Relaxed point defects in Zr13Cu2Pd11Pb13 (R3)

Each is one defect in a periodic cell, named by the atoms that it adds and removes. Nearby atoms may have rearranged, and its site needn't be the most stable one. Unless it was free, the lattice is the bulk crystal's, which may come from another functional.

One Zr vacancy (Cu4Pb26Pd22Zr25), relaxed in r2SCAN:
77
Lattice="-8.1832 4.7246 7.4131 -8.1832 -4.7246 -7.4131 0 -9.4492 7.4131" pbc="T T T"
Cu -8.183 -4.725 -4.602
Zr -8.809 -7.246 -3.738
Zr -5.687 -4.006 -3.738
Zr -10.054 -2.922 -3.738
Pb -8.183 -4.725 -1.894
Pb -6.933 -9.116 -1.85
Pb -12.611 -3.611 -1.85
Pb -5.005 -1.447 -1.85
Cu -7.543 -11.596 -0.939
Pd -8.806 -7.269 -0.937
Pd -5.669 -3.992 -0.937
Pd -10.075 -2.913 -0.937
Cu -14.454 -1.843 -0.939
Cu -2.552 -0.735 -0.939
Zr -9.425 -9.845 -0.006
Zr -6.291 -6.541 -0.002
Zr -10.703 -5.455 -0.002
Zr -3.128 -3.24 -0.006
Zr -7.556 -2.177 -0.002
Zr -11.997 -1.089 -0.006
Pb -7.583 -11.76 1.758
Pb -8.814 -7.28 1.848
Pb -5.655 -3.993 1.848
Pb -10.081 -2.901 1.848
Pb -14.576 -1.726 1.758
Pb -2.39 -0.687 1.758
Pb -4.399 -8.371 1.859
Pb -13.233 -6.178 1.859
Pb -6.917 0.376 1.859
Pd -5.067 -10.915 2.774
Pd -9.416 -9.842 2.765
Pd -6.291 -6.543 2.777
Pd -10.704 -5.454 2.777
Pd -15.103 -4.328 2.774
Pd -3.135 -3.234 2.765
Pd -7.555 -2.177 2.777
Pd -11.998 -1.098 2.765
Pd -4.38 1.07 2.774
Zr -6.923 -9.093 3.7
Zr -11.333 -8.006 3.711
Zr -3.766 -5.811 3.711
Zr -8.183 -4.725 3.708
Zr -12.597 -3.632 3.7
Zr -5.03 -1.449 3.7
Zr -9.451 -0.356 3.711
Pb -9.449 -9.817 5.554
Pb -6.285 -6.546 5.565
Pb -10.71 -5.458 5.565
Pb -3.14 -3.274 5.554
Pb -7.555 -2.17 5.565
Pb -11.961 -1.082 5.554
Pb -13.978 -8.761 5.655
Pb -1.79 -7.725 5.655
Pb -8.781 2.312 5.655
Pd -6.92 -9.092 6.488
Pd -11.364 -8.011 6.477
Pd -3.747 -5.836 6.477
Pd -8.183 -4.725 6.49
Pd -12.597 -3.635 6.488
Pd -5.033 -1.447 6.488
Pd -9.439 -0.327 6.477
Zr -4.37 -8.37 7.414
Zr -8.819 -7.275 7.42
Zr -13.247 -6.204 7.414
Zr -5.657 -4 7.42
Zr -10.074 -2.899 7.42
Zr -6.933 0.401 7.414
Pb -11.328 -7.992 9.272
Pb -3.782 -5.814 9.272
Pb -8.183 -4.725 9.273
Pb -9.44 -0.368 9.272
Pd -8.813 -7.268 10.234
Pd -5.665 -3.999 10.234
Pd -10.071 -2.907 10.234
Zr -6.301 -6.536 11.152
Zr -10.693 -5.449 11.152
Zr -7.556 -2.189 11.152
